Relaxed surfaces of Al3InO6 (Pna21)

Miller indices refer to the conventional cell with roughly a = 5.0 Å, b = 8.6 Å, c = 9.3 Å. A slab's termination, or an adsorbate's site, needn't be the most stable one. Unless it was free, the lattice is the bulk crystal's, which may come from another functional.

A (011) slab (24 Al, 8 In and 48 O atoms), relaxed in r2SCAN with the first 34 atoms held:
80
Lattice="5.0288 0 0 0 12.6807 0 0 0 26.5509" pbc="T T F"
O 0.998 3.101 10.954
O 1.517 9.442 10.954
In 4.244 2.068 11.259
In 3.299 8.408 11.259
O 0.208 0.199 11.366
O 2.306 6.54 11.366
O 3.267 3.962 12.038
Al 0.702 6.291 11.977
O 4.276 10.302 12.038
Al 1.812 12.631 11.977
O 2.573 1.438 12.583
O 4.97 7.779 12.583
Al 1.628 3.197 12.673
Al 0.886 9.537 12.673
O 0.753 4.9 13.068
O 1.762 11.241 13.068
O 4.991 2.493 13.483
O 2.552 8.833 13.483
Al 4.143 4.197 13.771
Al 3.4 10.538 13.771
O 3.512 5.9 14.025
O 4.031 12.24 14.025
Al 3.438 1.276 14.29
Al 4.105 7.616 14.29
O 2.476 3.325 14.397
O 0.038 9.666 14.397
In 1.73 5.5 15.026
In 0.785 11.84 15.026
O 1.842 0.92 15.083
O 0.672 7.261 15.083
Al 0.924 2.409 15.534
O 0.058 4.124 15.53
Al 1.591 8.75 15.534
O 2.456 10.464 15.53
O 3.375 3.091 7.032
O 4.168 9.431 7.032
O 3.472 0.005 7.517
O 4.071 6.345 7.517
Al 3.84 4.568 7.781
Al 3.703 10.909 7.781
Al 3.943 1.693 7.894
Al 3.6 8.033 7.894
O 0.449 4.25 8.338
O 2.066 10.59 8.338
O 0.618 1.628 8.464
O 1.896 7.969 8.464
In 0.882 6.236 8.81
In 1.633 12.577 8.81
Al 1.557 3.099 9.227
O 2.703 4.682 9.236
Al 0.958 9.439 9.227
O 4.84 11.022 9.236
O 3.058 2.01 9.445
O 4.485 8.35 9.445
O 4.841 5.861 10.562
O 2.702 12.201 10.562
Al 3.274 5.194 10.825
Al 4.269 11.535 10.825
O 4.392 1.557 15.748
O 3.152 7.897 15.748
O 2.596 5.318 16.944
O 4.947 11.658 16.944
Al 4.18 4.589 17.084
Al 3.363 10.929 17.084
O 1.7 2.481 17.152
O 0.815 8.821 17.152
In 3.482 1.378 17.595
In 4.061 7.719 17.595
O 0.03 5.927 17.812
O 2.484 12.267 17.812
O 4.247 3.239 18.145
O 3.296 9.58 18.145
Al 1.656 5.663 18.51
Al 0.859 12.004 18.51
Al 0.824 2.741 18.682
Al 1.69 9.081 18.682
O 0.288 0.975 18.937
O 2.226 7.315 18.937
O 1.539 4.163 19.367
O 0.976 10.504 19.367

A (010) slab (24 Al, 8 In and 48 O atoms), relaxed in r2SCAN:
80
Lattice="5.0288 0 0 0 9.3731 0 0 0 31.7053" pbc="T T F"
O 0.227 3.324 7.103
O 2.962 5.99 7.069
In 1.5 4.757 7.57
Al 4.425 2.644 8.434
Al 3.623 6.677 8.486
O 4.617 0.852 8.69
O 2.788 3.216 8.753
O 0.344 6.306 8.783
O 2.575 8.293 8.877
Al 1.053 9.304 9.069
O 0.227 3.336 9.9
O 2.884 5.898 9.898
O 1.954 1.013 10.154
Al 1.855 2.783 10.158
Al 3.541 9.344 10.199
Al 1.369 6.817 10.291
O 0.143 8.317 10.279
In 4.145 4.715 11.061
O 4.157 1.07 11.527
O 2.485 8.085 11.453
O 0.839 5.718 11.615
O 2.537 3.399 11.689
In 0.858 0.074 12.143
Al 3.531 2.155 12.847
Al 1.558 4.635 12.941
Al 3.217 7.382 12.893
O 3.191 5.623 12.983
O 4.93 3.576 13.066
O 4.809 7.985 13.221
O 1.954 1.351 13.274
O 4.45 1.328 14.198
O 2.426 3.59 14.345
O 2.297 8.003 14.26
Al 4.087 4.647 14.433
O 0.705 5.625 14.4
Al 1.001 2.155 14.595
Al 0.706 7.379 14.57
In 3.343 0.084 15.415
O 0.039 3.406 15.694
O 3.454 5.747 15.762
O 1.575 1.06 15.943
O 4.989 8.092 16.012
In 1.685 4.771 16.29
Al 4.323 2.693 17.136
Al 4.028 6.842 17.11
O 4.324 0.939 17.306
Al 0.942 9.334 17.272
O 2.732 3.316 17.445
O 2.603 8.277 17.36
O 0.578 6.014 17.507
O 3.075 6.037 18.431
O 0.22 3.299 18.485
O 0.099 8.263 18.64
O 1.838 0.936 18.722
Al 1.812 2.695 18.812
Al 3.471 9.322 18.765
Al 1.498 6.841 18.858
In 4.17 4.76 19.562
O 2.492 8.085 20.017
O 4.19 1.031 20.09
O 0.871 5.757 20.178
O 2.544 3.398 20.253
In 0.884 0.029 20.644
Al 3.66 2.13 21.415
O 4.886 3.631 21.426
Al 1.487 4.657 21.506
Al 3.174 7.469 21.548
O 3.075 5.699 21.552
O 2.145 1.211 21.807
O 4.802 8.022 21.806
Al 3.976 4.617 22.637
O 2.454 3.606 22.828
O 4.685 1.619 22.922
O 0.412 5.538 23.016
O 2.241 7.903 22.952
Al 1.406 1.991 23.219
Al 0.604 7.33 23.271
In 3.529 0.07 24.135
O 2.067 1.304 24.637
O 4.802 8.011 24.602

A (112) slab (48 Al, 16 In and 96 O atoms), relaxed in r2SCAN with the first 61 atoms held:
160
Lattice="9.9113 0 0 -4.8084 12.7659 0 0 0 27.3637" pbc="T T F"
Al 1.879 1.501 11.39
In 3.158 7.641 11.479
O 2.607 12.267 11.519
Al -0.355 3.956 11.579
Al 5.163 10.259 11.665
O 1.848 6.048 11.773
O 6.903 6.009 11.816
O -2.134 12.529 11.806
Al 2.712 4.435 11.912
O 1.116 8.738 12.036
O 3.482 2.31 12.084
O 8.498 2.678 12.083
Al 2.096 10.629 12.117
In 9.01 0.624 12.165
O 5.882 8.818 12.347
O 4.33 5.097 12.369
Al 0.378 6.937 12.413
In 4.766 0.34 12.472
Al 6.855 3.055 12.553
O 0.479 11.137 12.741
O -0.493 5.265 12.758
O 5.301 11.538 12.878
Al -0.63 9.738 13.081
O 1.141 1.265 13.215
O -1.225 7.693 13.167
O 6.286 1.582 13.27
Al -2.178 5.978 13.451
O 3.67 7.721 13.533
Al -2.925 12.284 13.534
O 2.201 3.967 13.592
O 2.96 10.617 13.735
O -2.095 10.657 13.692
O 6.942 4.274 13.83
Al 5.313 8.219 13.872
Al 2.886 2.385 14.13
O 3.44 0.549 14.244
O 8.64 0.452 14.35
O 0.977 6.864 14.318
In 4.851 4.983 14.353
O 6.177 6.766 14.424
Al 4.43 11.325 14.572
In 0.607 4.699 14.661
O 0.056 9.325 14.7
Al 7.005 1.014 14.76
Al 2.612 7.317 14.847
O -0.703 3.106 14.955
O 4.352 3.067 14.998
O 5.226 9.587 14.988
Al 0.16 1.493 15.093
O -1.435 5.796 15.218
Al -0.455 7.687 15.298
In 1.65 10.448 15.346
O -3.878 12.134 15.266
O 1.138 12.502 15.265
O 3.331 5.876 15.529
O 1.778 2.155 15.551
Al 7.738 3.995 15.595
Al 4.304 0.113 15.735
In -2.594 10.164 15.654
O 6.867 2.323 15.94
O -2.073 8.195 15.923
O -2.373 9.898 7.206
O 3.788 0.528 7.352
O 3.043 3.853 7.513
In -0.516 11.091 7.724
O -1.214 6.762 7.775
O 0.813 0.012 8
O 3.99 6.321 7.973
Al -1.743 8.386 7.999
O 1.207 12.256 8.134
In 5.78 10.635 8.28
Al 5.158 1.004 8.398
O -0.296 2.613 8.384
Al 4.41 4.455 8.396
Al 2.449 0.47 8.469
O 5.38 2.762 8.517
Al 2.413 6.682 8.532
O 4.494 8.956 8.458
O -0.279 9.216 8.605
In 1.511 3.51 8.763
O 1.116 5.622 8.751
Al 5.269 7.291 8.851
Al 9.479 0.938 8.959
O 3.71 11.405 8.992
O 5.972 5.222 9.074
In 7.404 3.29 9.246
Al -0.536 6.074 9.201
O 6.857 8.055 9.153
O -1.739 11.775 9.233
O 7.73 1.151 9.305
O 2.151 8.16 9.424
Al 3.134 9.76 9.389
O 2.685 1.766 9.658
Al 2.21 12.256 9.699
O -1.095 4.618 10.068
O 1.509 10.507 10.13
O 3.731 4.238 10.151
O 5.123 0.874 10.282
Al 0.426 8.994 10.265
O -3.711 10.586 10.355
Al 4.408 2.548 10.456
O 4.758 6.936 10.489
O 0.381 0.833 10.562
O -0.39 7.274 10.558
Al -2.109 11.132 10.759
Al 5.451 5.291 10.944
O 1.275 3.406 11.147
O 6.008 3.43 11.07
In -2.492 7.91 11.191
O -1.179 9.708 11.236
O 3.58 9.71 11.194
O 2.73 8.618 16.027
Al 6.725 6.857 16.279
O 3.664 11.117 16.315
O 6.095 4.776 16.367
O -1.028 11.369 16.476
Al 5.206 2.942 16.566
O -0.292 0.997 16.706
Al 4.464 9.359 16.723
O 1.089 4.698 16.839
O 0.424 7.713 16.906
O 5.255 7.72 16.861
O 4.449 1.334 16.96
Al 2.747 5.306 17.046
Al -4.34 12.22 17.302
O 3.584 3.823 17.509
O -3.857 10.412 17.466
In 2.035 2.265 17.576
O 8.196 3.943 17.569
O 1.325 10.398 17.658
Al 1.947 8.45 17.826
O 1.922 0.274 17.989
O 7.316 6.416 17.973
Al -0.35 10.847 18.047
Al -0.095 4.314 18.147
O 2.854 6.698 18.132
Al 2.957 11.277 18.092
Al 6.639 4.698 18.167
In 8.536 1.497 18.335
O 3.504 9.421 18.297
O 6.828 0.341 18.444
O 5.787 2.957 18.431
Al 5.21 1.128 18.604
In -0.852 7.539 18.582
O -1.407 9.571 18.638
O 4.375 12.172 18.669
O 0.328 2.734 18.782
In 5.022 7.29 18.905
O -0.349 12.288 19.058
O 0.023 5.647 19.249
Al -3.095 10.056 19.207
Al 4.037 3.849 19.295
O 5.302 5.216 19.27
Al 2.827 0.074 19.483
O 3.651 1.897 19.507
Al 1.706 6.215 19.528
O 1.175 7.941 19.455
O 2.661 4.795 19.918
O 6.143 8.608 19.861
O -2.787 11.487 20.139

A (120) slab (48 Al, 16 In and 96 O atoms), relaxed in r2SCAN:
160
Lattice="9.3731 0 0 0 13.1947 0 0 0 28.3517" pbc="T T F"
O 5.201 3.046 7.129
O 4.426 13.086 7.135
Al 4.791 1.462 7.715
O 3.062 9.701 7.741
In 4.444 11.152 7.7
O 6.19 5.818 8.019
O 5.814 8.982 7.996
Al 5.026 4.445 8.111
O 7.926 3.724 8.203
O 0.065 6.276 8.342
O 3.468 5.498 8.396
Al 7.865 5.38 8.61
In 4.753 7.369 8.558
O 3.525 2.081 8.817
Al 1.684 5.516 8.897
O 6.207 11.431 8.863
O 6.122 1.208 9.041
Al 1.886 2.278 9.096
O 1.276 11.292 9.232
Al 7.069 2.73 9.268
O 1.28 3.848 9.346
O 8.366 9.567 9.295
Al 6.628 9.77 9.283
Al 2.56 9.86 9.424
O 1.157 0.827 9.513
Al 6.719 12.835 9.718
O 5.56 3.832 9.83
In 9.316 7.787 9.982
O 3.64 8.389 10.015
O 3.554 11.277 10.033
O 8.406 12.601 10.008
Al 2.197 12.569 10.084
Al 9.189 10.924 10.17
O 8.273 2.158 10.422
O 1.532 6.401 10.397
O 8.057 5.378 10.492
O 5.656 6.646 10.623
O 1.296 9.351 10.712
In 4.47 2.098 10.824
Al 9.317 0.718 10.914
O 3.311 0.469 11.041
O 5.973 9.512 10.998
In 9.346 3.814 11.143
Al 4.794 5.083 11.151
O 6.02 12.76 11.345
O 3.532 3.827 11.544
Al 4.696 8.026 11.46
O 8.033 7.849 11.612
O 1.184 12.589 11.645
O 8.365 10.619 11.787
In 4.696 11.169 11.762
Al 7.245 6.278 11.889
Al 1.993 6.221 12.049
O 1.109 2.084 12.117
O 3.731 6.372 12.088
O 6.034 2.129 12.245
Al 1.929 9.195 12.348
Al 7.252 9.287 12.392
O 6.023 4.971 12.488
O 3.689 9.261 12.517
O 8.391 0.545 12.595
O 1.245 4.736 12.634
Al 2.538 0.345 12.688
Al 6.62 0.527 12.659
O 1.399 7.621 12.883
O 5.736 7.895 13.047
O 8.402 3.348 13.14
Al 2.484 3.357 13.06
Al 6.657 3.469 13.163
In 9.264 11.781 13.268
O 3.64 12.204 13.253
O 3.377 1.818 13.392
O 8.318 5.922 13.395
O 1.347 10.285 13.575
Al 0.038 1.762 13.678
O 5.781 10.542 13.718
O 8.01 9.223 14.047
O 1.267 0.292 14.101
In 4.555 6.061 14.078
Al 0.009 4.622 14.171
Al 4.696 9.015 14.18
O 5.954 0.15 14.25
O 3.324 4.414 14.305
In 9.241 7.576 14.273
O 1.094 3.095 14.634
Al 4.725 11.875 14.673
O 6.034 3.352 14.777
O 3.631 7.716 14.957
O 8.063 11.819 14.96
O 8.327 1.433 15.099
In 4.578 1.856 15.083
Al 1.97 10.168 15.189
O 3.715 10.289 15.211
O 1.049 5.742 15.305
Al 7.17 10.28 15.292
O 6.086 6.016 15.469
Al 7.225 0.098 15.664
O 5.932 8.901 15.718
Al 1.934 13.11 15.693
O 8.375 4.376 15.835
O 3.705 13.093 15.757
O 1.336 8.667 15.864
Al 2.566 4.35 15.96
Al 6.616 4.442 16.003
O 1.348 11.508 16.106
O 5.796 11.553 16.235
O 8.418 7.265 16.264
Al 6.679 7.416 16.302
Al 2.559 7.359 16.463
In 0.01 2.468 16.59
O 3.679 3.019 16.565
O 5.87 1.048 16.706
O 3.346 5.788 16.74
O 8.219 9.81 16.808
Al 0.009 5.611 16.891
O 1.333 0.877 17.007
Al 0.107 8.554 17.201
In 4.659 9.823 17.209
O 7.997 13.168 17.311
O 1.287 4.125 17.354
Al 4.63 12.919 17.438
In 9.157 11.539 17.528
O 5.982 4.286 17.64
O 0.969 6.991 17.729
O 3.371 8.259 17.86
O 3.587 11.479 17.93
O 6.218 7.236 17.955
Al 4.503 2.713 18.182
O 3.72 1.037 18.343
Al 6.884 1.068 18.267
O 8.24 2.36 18.319
O 8.326 5.248 18.336
In 4.629 5.85 18.37
O 0.873 9.805 18.522
Al 2.033 0.802 18.634
O 5.844 12.81 18.838
Al 7.247 3.777 18.928
O 5.967 9.789 19.005
O 5.963 2.345 19.12
Al 1.942 3.868 19.068
O 3.679 4.07 19.057
Al 2.382 10.908 19.083
Al 6.573 11.359 19.256
O 1.436 12.429 19.311
O 1.52 2.206 19.489
Al 6.371 8.122 19.455
O 8.212 11.556 19.535
Al 3.178 8.257 19.742
In 0.066 6.268 19.794
O 4.752 7.361 20.009
O 8.155 8.139 19.956
O 3.24 9.913 20.149
Al 0.339 9.192 20.241
O 1.503 7.819 20.333
O 1.127 4.655 20.356
O 7.748 3.936 20.611
Al 0.104 12.175 20.637
In 9.131 2.485 20.652
O 9.113 0.551 21.217
O 0.514 10.591 21.222
